Relaxed point defects in BrSi3Sb (P3m1)

Each is one defect in a periodic cell, named by the atoms that it adds and removes. Nearby atoms may have rearranged, and its site needn't be the most stable one. Unless it was free, the lattice is the bulk crystal's, which may come from another functional.

One interstitial H atom (Br10HSb10Si30, charge +1), relaxed in r2SCAN+rVV10:
51
Lattice="9.7978 -3.3941 0 5.8787 3.3941 -9.8964 3.9191 6.7881 9.8964" pbc="T T T"
Si 5.879 3.437 -7.63
Si 9.798 3.419 -7.649
Si 7.841 2.307 -6.899
Si 11.764 2.308 -6.9
Si 15.677 2.305 -6.903
Si 3.93 2.312 -4.56
Si 7.836 2.292 -4.554
Si 11.761 2.296 -4.556
Si 15.677 2.303 -4.565
Si 9.8 5.53 -4.581
Sb 11.766 -2.18 -3.284
Sb 5.879 1.179 -3.3
Sb 9.806 1.181 -3.3
Sb 13.727 1.174 -3.31
Sb 7.811 4.549 -3.283
Sb 11.793 4.549 -3.28
Sb 15.66 4.548 -3.28
H 9.828 7.977 -2.075
Br 9.778 -3.332 0.026
Br 3.892 0.023 0.015
Br 7.814 0.049 0.028
Br 11.748 0.048 0.042
Br 5.849 3.43 0.046
Br 9.764 3.432 0.017
Br 13.7 3.414 0.041
Br 7.836 6.827 0.006
Br 11.745 6.813 0.031
Br 15.657 6.823 0.027
Si 9.788 3.444 2.25
Si 7.855 6.84 2.245
Si 7.838 0.041 2.263
Si 11.753 0.038 2.276
Si 5.887 3.431 2.28
Si 13.719 3.447 2.276
Si 11.758 6.832 2.272
Si 15.681 6.834 2.263
Si 3.924 2.286 2.977
Si 7.85 2.3 3
Si 11.749 2.315 2.979
Si 5.902 5.71 2.971
Si 9.805 5.699 3
Si 13.726 5.709 2.995
Si 17.64 5.702 2.993
Si 7.841 2.303 5.341
Si 11.617 2.396 5.316
Si 9.802 5.71 5.347
Si 13.727 5.715 5.333
Si 6.031 5.786 5.309
Sb 3.928 4.569 6.112
Sb 7.875 4.549 6.618
Sb 11.777 4.613 6.613

One interstitial H atom (Br10HSb10Si30, charge -1), loosely relaxed in r2SCAN+rVV10:
51
Lattice="9.7978 -3.3941 0 5.8787 3.3941 -9.8964 3.9191 6.7881 9.8964" pbc="T T T"
Br 5.923 3.402 -9.768
Si 9.852 3.396 -7.691
Si 5.911 3.407 -7.312
Si 7.923 2.25 -6.957
Si 11.811 2.275 -6.947
Si 15.719 2.332 -6.948
H 5.898 3.396 -5.682
Si 3.925 2.255 -4.616
Si 7.895 2.257 -4.622
Si 11.778 2.274 -4.603
Si 15.717 2.309 -4.613
Si 9.82 5.679 -4.608
Sb 13.757 1.145 -3.399
Sb 5.918 1.157 -3.379
Sb 7.872 4.527 -3.384
Sb 11.778 4.541 -3.363
Sb 1.978 1.149 -3.298
Sb 9.847 1.141 -3.325
Sb 15.71 4.557 -3.31
Br 3.962 0.019 -0.035
Br 7.829 0.013 -0.026
Br 11.784 0.051 -0.019
Br 5.891 3.404 0.005
Br 9.806 3.376 -0.001
Br 13.727 3.381 0.022
Br 7.834 6.742 -0.013
Br 11.764 6.736 -0.014
Br 15.649 6.777 -0.03
Si 7.88 0.027 2.216
Si 11.792 0.036 2.221
Si 5.903 3.403 2.25
Si 9.822 3.409 2.243
Si 7.841 6.793 2.228
Si 11.79 6.789 2.227
Si 15.688 6.792 2.211
Si 13.744 3.408 2.266
Si 3.945 2.266 2.95
Si 17.618 5.648 2.943
Si 7.865 2.279 2.974
Si 11.79 2.284 2.991
Si 5.903 5.662 2.986
Si 9.819 5.678 2.957
Si 13.742 5.67 2.977
Si 7.873 2.271 5.314
Si 11.787 2.283 5.334
Si 5.901 5.689 5.324
Si 9.828 5.677 5.296
Si 13.752 5.671 5.324
Sb 7.871 4.544 6.537
Sb 3.956 4.532 6.564
Sb 11.785 4.555 6.567
